Relaxed structures from a DFT study of a vacancy of N in free-standing monolayer h-BN

They can include metastable forms and reference structures, such as a clean host or a free molecule. Learned potentials proposed many of the starting structures, and made any amorphous part.

A slab (B81N80, net moment 1 μB), relaxed in rev-vdW-DF2:
161
Lattice="22.5838 0 0 -11.2919 19.5581 0 0 0 16" pbc="T T F"
B 1.222 2.154 7.769
N 2.472 1.45 7.919
B 3.743 2.174 7.946
N 1.237 3.589 7.92
N 3.756 3.617 7.918
B 2.499 4.328 7.948
B 12.545 -0.001 8.035
B 15.056 -0.002 8.007
N 12.55 1.449 8.039
N 15.066 1.447 8.029
N 17.587 1.443 8.017
N 20.12 1.427 8.038
N 5.001 1.453 8.004
N 7.52 1.452 8.03
N 10.035 1.45 8.04
B 6.263 2.174 8.001
B 8.779 2.174 8.029
B 11.294 2.173 8.043
B 13.809 2.171 8.047
B 16.328 2.166 8.047
N 6.269 3.622 7.977
N 8.782 3.623 8.021
B 5.014 4.344 7.955
B 7.527 4.347 8.002
B 10.04 4.347 8.042
N 2.504 5.777 8.009
N 5.017 5.791 7.98
N 7.529 5.796 8.01
B 3.76 6.51 8.007
B 6.273 6.518 8.005
B 8.785 6.521 8.041
N 3.762 7.96 8.038
N 6.274 7.967 8.028
B 5.018 8.689 8.038
B 7.53 8.695 8.049
N 6.275 12.317 8.05
B 5.018 13.038 8.044
N 5.017 14.487 8.026
N 7.532 14.497 8.037
B 3.761 15.21 8.028
B 6.272 15.213 8.014
N 3.761 16.659 8.009
N 6.271 16.66 7.986
N 8.789 16.683 8.021
B 2.506 17.383 8.025
B 5.016 17.383 7.988
B 7.525 17.386 7.984
N 2.508 18.833 8.019
N 5.017 18.832 7.983
N 7.521 18.83 7.967
N 10.042 18.884 8.038
B 6.273 19.555 7.982
B 8.769 19.55 8.002
B 2.489 0.021 8.1
B 5.004 0.007 8.073
B 7.519 0.003 8.064
B 10.033 0.001 8.054
B 18.857 2.156 8.063
N 11.296 3.623 8.052
N 13.811 3.62 8.073
N 16.328 3.614 8.1
B 0.008 4.318 8.102
B 12.554 4.345 8.074
B 15.07 4.34 8.105
N 0.006 5.768 8.136
N 10.041 5.797 8.054
N 12.554 5.795 8.098
N 15.067 5.789 8.142
B 1.254 6.503 8.078
B 11.298 6.521 8.086
B 13.811 6.517 8.132
N 1.255 7.954 8.101
N 8.786 7.971 8.058
N 11.297 7.971 8.106
B 0.001 8.679 8.15
B 2.508 8.684 8.073
B 10.041 8.697 8.09
B 12.552 8.696 8.141
N -0.001 10.131 8.148
N 2.508 10.134 8.083
N 5.019 10.139 8.051
N 7.531 10.145 8.061
N 10.041 10.148 8.103
B 1.253 10.858 8.112
B 3.762 10.861 8.064
B 6.274 10.867 8.053
B 8.785 10.873 8.082
B 11.295 10.875 8.137
N 1.252 12.309 8.104
N 3.762 12.311 8.06
N 8.786 12.324 8.082
N 11.293 12.327 8.147
B -0.004 13.034 8.124
B 2.506 13.035 8.073
B 7.53 13.047 8.056
B 10.039 13.054 8.112
N -0.005 14.485 8.107
N 2.506 14.484 8.057
N 10.039 14.507 8.106
B -1.26 15.211 8.121
B 1.25 15.209 8.071
B 8.786 15.231 8.054
N -3.773 16.665 8.142
N -1.261 16.661 8.098
N 1.25 16.659 8.053
B -5.03 17.393 8.144
B -2.517 17.387 8.104
B -0.005 17.384 8.066
B 10.041 17.426 8.065
N -5.031 18.841 8.094
N -2.516 18.836 8.074
N -0.004 18.834 8.051
N -7.548 18.852 8.132
B -0.057 0.155 8.198
B -1.149 2.047 8.199
N -1.194 3.527 8.231
N 18.849 3.597 8.156
B -2.463 4.284 8.212
B 17.589 4.328 8.151
N -2.483 5.748 8.222
N 17.582 5.777 8.192
B -3.741 6.488 8.215
B -1.244 6.495 8.195
B 16.325 6.509 8.179
N -3.752 7.945 8.221
N -1.249 7.948 8.194
N 13.808 7.968 8.156
N 16.319 7.96 8.199
B -5.008 8.68 8.215
B -2.503 8.677 8.21
B 15.064 8.691 8.186
N -5.016 10.134 8.219
N -2.508 10.13 8.203
N 12.549 10.147 8.158
N 15.058 10.143 8.201
B -6.271 10.867 8.214
B -3.763 10.86 8.21
B -1.255 10.858 8.173
B 13.803 10.873 8.188
N -6.278 12.321 8.218
N -3.768 12.312 8.202
N -1.258 12.309 8.16
N 13.798 12.326 8.201
B -5.023 13.043 8.209
B -2.513 13.037 8.175
B -7.534 13.055 8.215
B 12.545 13.057 8.182
N -7.542 14.51 8.22
N -5.028 14.494 8.2
N -2.516 14.487 8.158
N 12.539 14.512 8.194
B -8.798 15.248 8.215
B -6.283 15.225 8.207
B -3.771 15.215 8.169
B 11.288 15.242 8.155
N -8.81 16.707 8.221
N -6.288 16.675 8.19
N 11.285 16.699 8.159
B -7.544 17.407 8.192
B -10.068 17.457 8.212
N -10.089 18.933 8.23

A slab (B81N80, charge -1), relaxed in rev-vdW-DF2:
161
Lattice="22.5838 0 0 -11.2919 19.5581 0 0 0 16" pbc="T T F"
B 22.474 0.176 7.607
N -1.16 3.517 7.721
N -2.467 5.738 7.728
B -1.237 6.497 7.719
N -3.744 7.94 7.747
N -1.246 7.959 7.725
B -2.499 8.679 7.737
N 12.536 14.509 7.748
N 11.276 16.693 7.742
B -10.083 17.477 7.717
N -10.111 18.943 7.694
B -2.415 4.25 7.793
B 0.011 4.329 7.833
N 0.014 5.79 7.765
B -3.72 6.472 7.776
N 16.329 7.95 7.832
B -4.999 8.672 7.778
B 0.003 8.686 7.792
N -5.013 10.132 7.767
N -2.508 10.137 7.763
N 0 10.142 7.825
N 15.062 10.136 7.808
B -6.269 10.865 7.78
B -3.762 10.864 7.774
B -1.256 10.865 7.812
B 13.806 10.869 7.818
N -6.279 12.322 7.775
N -3.77 12.319 7.805
N 11.292 12.321 7.842
N 13.798 12.323 7.781
B -5.026 13.05 7.803
B -7.536 13.058 7.77
B 12.543 13.057 7.787
N -7.547 14.513 7.769
N -5.034 14.502 7.84
B -6.293 15.237 7.825
B 11.283 15.246 7.778
B -8.805 15.258 7.75
N -8.82 16.714 7.755
N 17.601 5.763 7.871
B 1.255 6.51 7.868
B 16.346 6.493 7.896
N 1.258 7.968 7.85
N 13.815 7.959 7.921
B 2.507 8.689 7.926
B 12.558 8.687 7.93
B 15.073 8.681 7.852
N 2.508 10.143 7.933
N 12.552 10.14 7.872
B 1.252 10.866 7.899
B 11.296 10.87 7.888
N -1.26 12.318 7.864
N 1.25 12.318 7.946
N 8.785 12.318 7.949
B -2.517 13.045 7.86
B -0.006 13.042 7.935
B 10.038 13.053 7.884
N -2.521 14.496 7.921
N 10.036 14.501 7.866
B -3.78 15.225 7.914
N -6.302 16.686 7.882
B -7.566 17.426 7.864
B 10.034 17.424 7.894
N 10.029 18.861 7.912
B 2.428 0.047 7.994
B -0.923 1.979 7.993
N 18.888 3.582 7.992
B 17.632 4.307 7.991
N 2.501 5.787 8
N 15.083 5.78 7.991
B 13.824 6.506 7.992
N 3.761 7.965 7.999
N 11.301 7.963 7.999
B 5.014 8.688 8.027
B 7.527 8.689 8.048
B 10.043 8.69 8.003
N 5.018 10.14 8.009
N 7.53 10.14 8.011
N 10.042 10.141 7.952
B 3.761 10.866 7.985
B 6.273 10.866 8.014
B 8.785 10.868 7.971
N 3.761 12.316 8.013
N 6.274 12.316 8.019
B 2.505 13.041 8.01
B 5.017 13.041 8.042
B 7.529 13.045 7.997
N -0.009 14.492 8.001
N 7.529 14.492 8.024
B -1.266 15.218 7.996
B 8.784 15.229 7.967
N -3.785 16.673 7.99
N 8.785 16.672 8.014
B -5.048 17.402 7.989
N -7.583 18.866 7.991
B 4.964 0.012 8.118
N 1.227 3.615 8.094
N 16.356 3.607 8.111
B 2.475 4.329 8.115
B 12.565 4.337 8.132
B 15.096 4.329 8.086
N 5.007 5.79 8.147
N 10.042 5.791 8.123
N 12.562 5.788 8.066
B 3.75 6.51 8.05
B 6.262 6.512 8.129
B 8.781 6.514 8.116
B 11.302 6.512 8.063
N 6.271 7.964 8.071
N 8.786 7.965 8.059
N 2.504 14.49 8.069
N 5.016 14.488 8.091
B 1.248 15.215 8.071
B 3.762 15.214 8.118
B 6.274 15.216 8.096
N -1.268 16.667 8.068
N 1.248 16.663 8.136
B -2.528 17.392 8.068
B -0.009 17.388 8.132
B 7.535 17.39 8.145
N -5.054 18.846 8.096
N -2.529 18.84 8.14
B 7.496 0.004 8.156
B 10.024 0.001 8.18
B 12.549 0 8.215
B 20.093 -0.001 8.169
N 12.557 1.449 8.218
N 15.089 1.446 8.24
N 4.955 1.455 8.231
N 7.497 1.452 8.214
N 10.028 1.45 8.208
B 18.949 2.14 8.195
B 6.223 2.169 8.238
B 8.762 2.17 8.214
B 11.295 2.169 8.204
B 13.829 2.166 8.206
B 16.373 2.159 8.21
N 6.251 3.62 8.248
N 8.775 3.62 8.209
N 11.299 3.619 8.177
N 13.826 3.616 8.151
B 4.986 4.336 8.225
B 7.511 4.34 8.21
B 10.037 4.34 8.171
N 7.523 5.791 8.163
N 3.762 16.66 8.185
N 6.275 16.658 8.166
B 2.509 17.386 8.19
B 5.025 17.386 8.218
N -0.007 18.837 8.182
N 2.513 18.834 8.231
N 7.538 18.825 8.241
N 17.634 1.441 8.263
N 20.21 1.42 8.271
N 2.38 1.458 8.298
B 3.664 2.166 8.276
N 3.729 3.619 8.26
N 5.03 18.831 8.276
B 3.78 19.556 8.257
B 6.301 19.554 8.28
B 1.052 2.179 8.393
